Relaxed structures: I-42m Ag2BaGeS4(100) on I-42d CuInSe2(101)

2 cells of Ag2BaGeS4(100) on 3 of CuInSe2(101), with [010] along [11-1]; the film is strained by +4.3% and −0.9% in the plane and −2.0% along its normal. The learned potential PET-MAD placed the film on the substrate, for up to three pairs of terminations. DFT then relaxed up to 6 Å on each side of the interface, with the rest of the substrate held and the rest of the film rigid, and the same atoms of each slab alone.

The interface (28 Ag, 14 Ba, 30 Cu, 14 Ge, 30 In, 56 S and 60 Se atoms), relaxed in r2SCAN+rVV10:
232
Lattice="-2.893 6.4874 0 -14.4651 -6.4874 0 0 0 64" pbc="T T F"
Se -13.08 -0.687 7.581
Se -7.294 -0.687 7.581
Se -4.401 5.8 7.581
Se -15.65 -3.128 8.749
Se -9.864 -3.128 8.749
Se -6.971 3.359 8.749
In -14.028 1.174 8.957
In -8.242 1.174 8.957
In -2.456 1.174 8.957
In -11.549 -1.331 9.524
In -5.763 -1.331 9.524
In -2.87 5.156 9.524
Se -13.145 -5.708 10.485
Se -10.252 0.78 10.485
Se -4.466 0.78 10.485
Cu -14.609 -3.773 10.806
Cu -8.823 -3.773 10.806
Cu -5.93 2.715 10.806
Se -13.173 -1.92 11.519
Se -7.387 -1.92 11.519
Se -4.494 4.567 11.519
Cu -14.447 0.029 12.148
Cu -8.661 0.029 12.148
Cu -2.875 0.029 12.148
Se -13.031 1.921 12.675
Se -7.245 1.921 12.675
Se -1.458 1.921 12.675
In -11.572 -2.544 13.47
In -5.786 -2.544 13.47
In -2.893 3.944 13.47
Se -15.737 -0.599 14.117
Se -9.951 -0.599 14.117
Se -4.165 -0.599 14.117
In -14.465 -5.142 14.765
In -11.572 1.345 14.765
In -5.786 1.345 14.765
Se -13.019 -3.12 15.569
Se -7.233 -3.12 15.569
Se -4.34 3.368 15.569
Cu -14.465 -1.253 16.059
Cu -8.679 -1.253 16.059
Cu -2.893 -1.253 16.059
Se -13.193 0.691 16.707
Se -7.407 0.691 16.707
Se -1.621 0.691 16.707
Cu -11.572 -3.852 17.354
Cu -8.679 2.635 17.354
Cu -2.893 2.635 17.354
Se -15.912 -1.986 17.845
Se -10.126 -1.986 17.845
Se -7.233 4.502 17.845
In -14.465 -6.451 18.649
In -11.572 0.037 18.649
In -5.786 0.037 18.649
Se -12.844 -4.506 19.296
Se -9.951 1.981 19.296
Se -4.165 1.981 19.296
In -14.465 -2.562 19.944
In -8.679 -2.562 19.944
In -5.786 3.926 19.944
Se -13.019 -0.54 20.747
Se -7.233 -0.54 20.747
Se -1.447 -0.54 20.747
Cu -11.572 -5.16 21.238
Cu -8.679 1.327 21.238
Cu -2.893 1.327 21.238
Se -10.3 -3.216 21.886
Se -7.407 3.271 21.886
Se -1.621 3.271 21.886
Cu -11.572 -1.272 22.533
Cu -5.786 -1.272 22.533
Cu -2.893 5.216 22.533
Se -15.912 0.595 23.024
Se -10.126 0.595 23.024
Se -4.34 0.595 23.024
In -14.465 -3.87 23.828
In -8.679 -3.87 23.828
In -5.786 2.617 23.828
Se -12.844 -1.926 24.475
Se -7.058 -1.926 24.475
Se -4.165 4.561 24.475
In -14.465 0.018 25.122
In -8.679 0.018 25.122
In -2.893 0.018 25.122
Se -10.126 -4.447 25.926
Se -7.233 2.041 25.926
Se -1.447 2.041 25.926
Cu -11.572 -2.58 26.417
Cu -5.786 -2.58 26.417
Cu -2.893 3.907 26.417
Se -16.086 -0.636 27.065
Se -10.3 -0.636 27.065
Se -4.514 -0.636 27.065
Cu -14.413 -5.151 27.655
Cu -5.776 1.309 27.702
Cu -11.617 1.276 27.757
Se -13.001 -3.318 28.247
Se -10.156 3.151 28.172
Se -4.334 3.179 28.187
In -14.429 -1.259 28.983
In -8.672 -1.3 29
In -5.797 5.173 28.996
Se -1.302 0.683 29.53
Se -7.035 0.656 29.638
Se -12.859 0.654 29.748
In -8.74 2.544 30.276
In -2.853 2.647 30.27
In -11.684 -3.956 30.442
Se -10.196 -1.878 31.046
Se -4.446 -1.849 31.011
Se -15.969 -1.722 31.098
Cu -14.224 -6.125 31.235
Cu -5.301 0.368 31.213
Cu -11.778 -0.001 31.873
Cu -8.864 -3.542 32.059
Se -9.951 1.527 32.288
Se -4.082 1.985 32.368
Cu -5.642 3.737 32.367
Cu -14.21 -2.446 32.489
Se -13.163 -4.527 32.555
S -13.26 -0.596 33.534
S -2.169 -0.782 33.66
S -9.847 -3.467 34.073
S -6.869 2.539 34.06
Ba -16.701 -0.726 34.889
Ag -3.011 1.466 34.872
Ag -13.26 -2.851 35.028
Ag -10.681 -1.471 35.148
Ag -5.769 0.595 35.127
Ge -13.223 1.115 35.064
Ge -5.886 4.243 35.094
Ba -9.688 2.823 35.249
S -12.139 -4.901 36.27
S -4.678 -1.298 36.276
S -4.187 3.511 36.336
S -11.557 0.439 36.404
S -1.481 0.958 37.027
S -14.736 -2.109 37.057
S -8.782 -2.2 37.174
S -7.54 1.234 37.164
Ge -15.373 -3.825 38.348
Ag -4.233 5.142 38.337
Ge -8.123 -0.497 38.408
Ag -14.945 0.244 38.418
Ag -11.344 1.976 38.437
Ag -7.799 3.539 38.376
Ba -11.76 -2.184 38.459
Ba -4.497 1.1 38.471
S -13.679 -4.468 39.673
S -6.446 -1.224 39.673
S -9.809 0.151 39.676
S -2.576 3.395 39.676
S -9.714 -3.675 40.461
S -13.778 -0.643 40.466
S -2.482 -0.431 40.461
S -6.545 2.601 40.466
Ag -13.647 -3.011 41.745
Ag -9.832 -1.301 41.746
Ba -16.811 -0.535 41.727
Ag -6.415 0.233 41.745
Ge -13.191 1.086 41.734
Ag -2.6 1.943 41.746
Ba -9.578 2.709 41.727
Ge -5.959 4.33 41.734
S -11.979 -4.714 43.014
S -4.746 -1.47 43.014
S -11.509 0.398 43.011
S -4.277 3.642 43.011
S -8.715 -2.265 43.803
S -14.777 -2.053 43.798
S -1.482 0.979 43.803
S -7.544 1.191 43.798
Ge -15.361 -3.78 45.072
Ba -11.748 -2.157 45.065
Ge -8.128 -0.536 45.072
Ag -14.895 0.321 45.084
Ba -4.515 1.087 45.065
Ag -11.478 1.855 45.083
Ag -7.662 3.565 45.084
Ag -4.245 5.098 45.083
S -13.679 -4.468 46.349
S -6.446 -1.224 46.349
S -9.809 0.151 46.351
S -2.576 3.395 46.351
S -9.714 -3.675 47.136
S -13.778 -0.643 47.141
S -2.482 -0.431 47.136
S -6.545 2.601 47.141
Ag -13.647 -3.011 48.421
Ag -9.832 -1.301 48.422
Ba -16.811 -0.535 48.403
Ag -6.415 0.233 48.421
Ge -13.191 1.086 48.41
Ag -2.6 1.943 48.422
Ba -9.578 2.709 48.403
Ge -5.959 4.33 48.41
S -11.979 -4.714 49.689
S -4.746 -1.47 49.689
S -11.509 0.398 49.686
S -4.277 3.642 49.686
S -8.715 -2.265 50.479
S -14.777 -2.053 50.474
S -1.482 0.979 50.479
S -7.544 1.191 50.474
Ba -11.746 -2.155 51.671
Ba -4.513 1.089 51.671
Ge -15.361 -3.779 51.752
Ge -8.129 -0.535 51.752
Ag -14.845 0.291 51.816
Ag -11.537 1.886 51.811
Ag -7.612 3.534 51.816
Ag -4.304 5.13 51.811
S -13.671 -4.502 52.991
S -6.438 -1.258 52.991
S -9.821 0.187 52.989
S -2.588 3.43 52.989
S -9.768 -3.611 53.951
S -13.727 -0.708 53.953
S -2.535 -0.367 53.951
S -6.495 2.536 53.953
Ag -12.949 -2.918 54.999
Ag -10.532 -1.399 55
Ba -16.813 -0.542 54.984
Ag -5.717 0.326 54.999
Ag -3.3 1.844 55
Ba -9.58 2.702 54.984
Ge -13.196 1.085 55.262
Ge -5.964 4.329 55.262
S -12.081 -4.797 56.422
S -4.849 -1.553 56.422
S -11.418 0.473 56.415
S -4.185 3.717 56.415

The strained slab of I-42m Ag2BaGeS4(100) alone (28 Ag, 14 Ba, 14 Ge and 56 S atoms), relaxed in r2SCAN+rVV10:
112
Lattice="-2.893 6.4874 0 -14.4651 -6.4874 0 0 0 35.84" pbc="T T F"
S -9.581 -3.677 6.58
S -13.914 -0.656 6.581
S -2.349 -0.433 6.579
S -6.681 2.587 6.58
Ge -13.195 1.078 7.733
Ge -5.962 4.321 7.732
Ag -13.113 -2.557 8.013
Ag -10.386 -1.776 8.011
Ba -16.811 -0.544 7.988
Ag -5.88 0.687 8.014
Ag -3.153 1.466 8.012
Ba -9.578 2.699 7.989
S -12.001 -4.619 9.043
S -4.768 -1.376 9.043
S -11.496 0.287 9.043
S -4.263 3.531 9.043
S -8.708 -2.295 10.009
S -14.787 -2.036 10.01
S -1.476 0.949 10.009
S -7.554 1.208 10.01
Ge -15.363 -3.788 11.243
Ge -8.13 -0.544 11.243
Ag -14.926 0.35 11.19
Ag -11.466 1.802 11.187
Ag -7.682 3.6 11.189
Ag -4.242 5.041 11.186
Ba -11.747 -2.165 11.321
Ba -4.515 1.079 11.321
S -13.681 -4.476 12.518
S -6.448 -1.233 12.518
S -9.811 0.143 12.52
S -2.578 3.386 12.52
S -9.716 -3.684 13.305
S -13.779 -0.652 13.31
S -2.483 -0.44 13.305
S -6.547 2.592 13.31
Ag -13.649 -3.02 14.59
Ag -9.834 -1.31 14.591
Ba -16.812 -0.544 14.572
Ag -6.416 0.224 14.59
Ge -13.193 1.077 14.579
Ag -2.601 1.934 14.591
Ba -9.58 2.7 14.572
Ge -5.96 4.321 14.579
S -11.98 -4.723 15.858
S -4.748 -1.479 15.858
S -11.511 0.389 15.856
S -4.278 3.633 15.856
S -8.717 -2.273 16.648
S -14.779 -2.062 16.643
S -1.484 0.97 16.648
S -7.546 1.182 16.643
Ge -15.363 -3.788 17.917
Ba -11.749 -2.166 17.909
Ge -8.13 -0.545 17.917
Ag -14.897 0.312 17.928
Ba -4.517 1.078 17.909
Ag -11.479 1.846 17.928
Ag -7.664 3.556 17.928
Ag -4.247 5.09 17.928
S -13.681 -4.476 19.193
S -6.448 -1.233 19.193
S -9.811 0.143 19.196
S -2.578 3.386 19.196
S -9.716 -3.684 19.981
S -13.779 -0.652 19.985
S -2.483 -0.44 19.981
S -6.547 2.592 19.985
Ba -16.812 -0.544 21.247
Ba -9.58 2.7 21.247
Ag -13.649 -3.02 21.265
Ag -9.834 -1.31 21.266
Ag -6.416 0.224 21.265
Ge -13.193 1.077 21.254
Ag -2.601 1.934 21.266
Ge -5.96 4.321 21.254
S -11.98 -4.723 22.533
S -4.748 -1.479 22.533
S -11.511 0.389 22.531
S -4.278 3.633 22.531
S -8.717 -2.273 23.323
S -14.779 -2.062 23.318
S -1.484 0.97 23.323
S -7.546 1.182 23.318
Ba -11.748 -2.164 24.516
Ba -4.515 1.08 24.516
Ge -15.363 -3.788 24.596
Ge -8.13 -0.544 24.596
Ag -14.846 0.282 24.66
Ag -11.539 1.877 24.656
Ag -7.614 3.526 24.66
Ag -4.306 5.121 24.656
S -13.672 -4.51 25.835
S -6.44 -1.267 25.835
S -9.822 0.178 25.833
S -2.59 3.422 25.833
S -9.77 -3.619 26.796
S -13.729 -0.716 26.797
S -2.537 -0.376 26.796
S -6.496 2.527 26.797
Ag -12.951 -2.927 27.843
Ag -10.534 -1.408 27.845
Ba -16.814 -0.551 27.828
Ag -5.718 0.317 27.843
Ag -3.302 1.835 27.845
Ba -9.582 2.693 27.828
Ge -13.198 1.077 28.107
Ge -5.966 4.32 28.107
S -12.083 -4.805 29.266
S -4.85 -1.562 29.266
S -11.42 0.464 29.26
S -4.187 3.708 29.26

The interface (28 Ag, 14 Ba, 30 Cu, 14 Ge, 30 In, 56 S and 60 Se atoms), relaxed in r2SCAN+rVV10:
232
Lattice="-2.893 6.4874 0 -14.4651 -6.4874 0 0 0 64" pbc="T T F"
Se -12.857 -4.429 7.447
Se -9.964 2.059 7.447
Se -4.178 2.059 7.447
Cu -14.464 -5.808 8.221
Cu -11.571 0.68 8.221
Cu -5.785 0.68 8.221
Cu -14.17 -3.112 8.815
Cu -8.384 -3.112 8.815
Cu -5.491 3.376 8.815
Se -13.161 -0.758 8.995
Se -7.375 -0.758 8.995
Se -4.482 5.729 8.995
In -11.69 -5.101 9.639
In -8.797 1.387 9.639
In -3.011 1.387 9.639
Se -15.82 -3.203 10.453
Se -10.034 -3.203 10.453
Se -7.141 3.284 10.453
In -11.594 -1.179 11.043
In -5.808 -1.179 11.043
In -2.915 5.309 11.043
Se -13.01 -5.686 11.845
Se -10.117 0.802 11.845
Se -4.331 0.802 11.845
Cu -14.465 -3.834 12.337
Cu -8.679 -3.834 12.337
Cu -5.786 2.654 12.337
Se -13.193 -1.889 12.984
Se -7.407 -1.889 12.984
Se -4.514 4.598 12.984
Cu -14.465 0.055 13.632
Cu -8.679 0.055 13.632
Cu -2.893 0.055 13.632
Se -13.019 1.922 14.123
Se -7.233 1.922 14.123
Se -1.447 1.921 14.123
In -11.572 -2.544 14.926
In -5.786 -2.544 14.926
In -2.893 3.944 14.926
Se -15.737 -0.599 15.574
Se -9.951 -0.599 15.574
Se -4.165 -0.599 15.574
In -14.465 -5.142 16.221
In -11.572 1.345 16.221
In -5.786 1.345 16.221
Se -13.019 -3.12 17.025
Se -7.233 -3.12 17.025
Se -4.34 3.368 17.025
Cu -14.465 -1.253 17.516
Cu -8.679 -1.253 17.516
Cu -2.893 -1.253 17.516
Se -13.193 0.691 18.163
Se -7.407 0.691 18.163
Se -1.621 0.691 18.163
Cu -11.572 -3.852 18.811
Cu -8.679 2.635 18.811
Cu -2.893 2.635 18.811
Se -15.912 -1.986 19.301
Se -10.126 -1.986 19.301
Se -7.233 4.502 19.301
In -14.465 -6.451 20.105
In -11.572 0.037 20.105
In -5.786 0.037 20.105
Se -12.844 -4.506 20.753
Se -9.951 1.981 20.753
Se -4.165 1.981 20.753
In -14.465 -2.562 21.4
In -8.679 -2.562 21.4
In -5.786 3.926 21.4
Se -13.019 -0.54 22.204
Se -7.233 -0.54 22.204
Se -1.447 -0.54 22.204
Cu -11.572 -5.16 22.695
Cu -8.679 1.327 22.695
Cu -2.893 1.327 22.695
Se -10.3 -3.216 23.342
Se -7.407 3.271 23.342
Se -1.621 3.271 23.342
Cu -11.572 -1.272 23.989
Cu -5.786 -1.272 23.989
Cu -2.893 5.216 23.989
Se -15.912 0.595 24.48
Se -10.126 0.595 24.48
Se -4.34 0.595 24.48
In -14.465 -3.87 25.284
In -8.679 -3.87 25.284
In -5.786 2.617 25.284
Se -12.844 -1.926 25.931
Se -7.058 -1.926 25.931
Se -4.165 4.561 25.931
In -14.465 0.018 26.579
In -8.679 0.018 26.579
In -2.893 0.018 26.579
Se -10.169 -4.455 27.339
Se -7.194 2.029 27.373
Se -1.419 2.032 27.439
Cu -5.664 -2.498 27.824
Cu -11.663 -2.641 27.907
Cu -2.874 3.905 27.876
Se -10.258 -0.772 28.535
Se -16.131 -0.585 28.514
Se -4.489 -0.554 28.553
Cu -11.736 1.042 29.071
Se -10.224 2.943 29.227
Cu -5.833 1.367 29.28
Cu -14.572 -5.186 29.401
Se -4.425 3.322 29.652
Se -12.999 -3.314 29.792
In -8.493 -1.5 30.351
In -14.432 -1.194 30.403
In -2.945 -1.12 30.623
In -8.182 2.48 30.623
Se -12.836 0.658 31.112
Se -6.934 0.356 31.179
Se -1.396 0.818 31.436
In -11.246 -3.67 31.732
In -2.886 2.945 31.691
Se -7.408 4.164 32.292
Se -15.937 -1.514 32.447
Se -9.134 -2.469 32.651
S -12.54 -3.39 33.941
S -5.196 0.058 34.013
S -11.161 0.221 33.971
S -3.988 3.443 34.008
Ba -8.202 -0.012 35.05
Ge -11.775 -1.53 35.101
Ag -11.971 2.257 35.115
Ba -15.47 -3.17 35.237
Ag -7.345 4.461 35.209
Ag -14.624 1.102 35.273
Ge -4.648 1.715 35.263
Ag -4.679 5.539 35.282
S -10.137 -2.335 36.402
S -13.535 -0.89 36.355
S -2.875 1.019 36.47
S -6.356 2.505 36.462
S -6.21 -1.435 37.243
S -10.228 1.588 37.222
S -13.387 -4.678 37.263
S -3.023 4.849 37.252
Ag -13.624 -2.345 38.517
Ag -9.923 -0.683 38.479
Ge -16.889 0.086 38.516
Ag -6.536 0.815 38.505
Ag -2.79 2.536 38.542
Ge -9.663 3.307 38.502
Ba -13.248 1.683 38.574
Ba -6.066 4.957 38.604
S -8.446 -2.481 39.8
S -15.209 -0.613 39.798
S -1.214 0.763 39.8
S -7.977 2.631 39.798
S -12.415 -3.275 40.59
S -5.183 -0.032 40.59
S -11.245 0.18 40.585
S -4.012 3.424 40.585
Ba -15.448 -3.167 41.852
Ge -11.829 -1.547 41.859
Ba -8.215 0.076 41.852
Ag -15.178 0.844 41.87
Ge -4.596 1.697 41.859
Ag -11.363 2.554 41.871
Ag -7.945 4.088 41.87
Ag -4.13 5.798 41.871
S -10.146 -2.235 43.136
S -13.509 -0.859 43.138
S -2.914 1.009 43.136
S -6.277 2.384 43.138
S -13.414 -4.686 43.923
S -6.182 -1.442 43.923
S -10.245 1.59 43.928
S -3.013 4.834 43.928
Ag -13.533 -2.312 45.208
Ag -10.115 -0.778 45.208
Ge -16.891 0.075 45.197
Ag -6.3 0.932 45.208
Ba -13.278 1.698 45.19
Ag -2.882 2.466 45.208
Ge -9.659 3.319 45.197
Ba -6.046 4.942 45.19
S -8.446 -2.481 46.476
S -15.209 -0.613 46.473
S -1.214 0.763 46.476
S -7.977 2.631 46.473
S -12.415 -3.275 47.266
S -5.183 -0.032 47.266
S -11.245 0.18 47.261
S -4.012 3.424 47.261
Ba -15.448 -3.167 48.527
Ge -11.829 -1.547 48.534
Ba -8.215 0.076 48.527
Ag -15.178 0.844 48.545
Ge -4.596 1.697 48.534
Ag -11.363 2.554 48.546
Ag -7.945 4.088 48.545
Ag -4.13 5.798 48.546
S -10.146 -2.235 49.811
S -13.509 -0.859 49.813
S -2.914 1.009 49.811
S -6.277 2.384 49.813
S -13.414 -4.686 50.598
S -6.182 -1.442 50.598
S -10.245 1.59 50.603
S -3.013 4.834 50.603
Ba -13.277 1.7 51.796
Ba -6.044 4.943 51.796
Ag -13.482 -2.342 51.94
Ag -10.174 -0.747 51.936
Ge -16.892 0.076 51.876
Ag -6.249 0.902 51.94
Ag -2.942 2.497 51.936
Ge -9.659 3.32 51.876
S -8.458 -2.446 53.113
S -15.201 -0.647 53.115
S -1.226 0.798 53.113
S -7.968 2.597 53.115
S -12.365 -3.34 54.077
S -5.132 -0.096 54.077
S -11.298 0.244 54.076
S -4.066 3.488 54.076
Ag -9.17 -4.032 55.125
Ba -15.45 -3.174 55.108
Ag -1.937 -0.788 55.125
Ba -8.218 0.069 55.108
Ag -14.48 0.937 55.123
Ag -7.247 4.181 55.123
Ge -11.834 -1.547 55.387
Ge -4.601 1.696 55.387
S -10.055 -2.16 56.54
S -13.612 -0.942 56.546
S -2.823 1.084 56.54
S -6.379 2.302 56.546
